Relaxed crystal structures

TiCrB2 (Amm2), relaxed in r2SCAN:
{"group": "Amm2", "cell": {"a": 2.985, "b": 3.035, "c": 8.15}, "sites": [["Ti", "2a", 0, 0, 0.148], ["Cr", "2b", 0.5, 0, 0.854], ["B", "2a", 0, 0, 0.4331], ["B", "2b", 0.5, 0, 0.5507]]}

Ti3WB6 (Amm2), relaxed in r2SCAN:
{"group": "Amm2", "cell": {"a": 3.045, "b": 3.199, "c": 18.892}, "sites": [["Ti", "2a", 0, 0, 0.57], ["Ti", "2b", 0.5, 0, 0.4307], ["Ti", "2b", 0.5, 0, 0.7042], ["W", "2a", 0, 0, 0.2958], ["B", "2b", 0.5, 0, 0.0237], ["B", "2a", 0, 0, 0.9773], ["B", "2b", 0.5, 0, 0.116], ["B", "2a", 0, 0, 0.885], ["B", "2a", 0, 0, 0.1651], ["B", "2b", 0.5, 0, 0.8341]]}

Ti2B5 (R-3m), relaxed in r2SCAN:
{"group": "R-3m", "cell": {"a": 3.041, "c": 21.366}, "sites": [["Ti", "6c", 0, 0, 0.0768], ["B", "6c", 0, 0, 0.3345], ["B", "6c", 0, 0, 0.1859], ["B", "3b", 0, 0, 0.5]]}

TiB2 (Cmmm), relaxed in r2SCAN:
{"group": "Cmmm", "cell": {"a": 3.139, "b": 15.771, "c": 3.077}, "sites": [["Ti", "2b", 0.5, 0, 0], ["Ti", "4j", 0, 0.3332, 0.5], ["B", "4j", 0, 0.0552, 0.5], ["B", "4i", 0, 0.1112, 0], ["B", "4i", 0, 0.2219, 0]]}
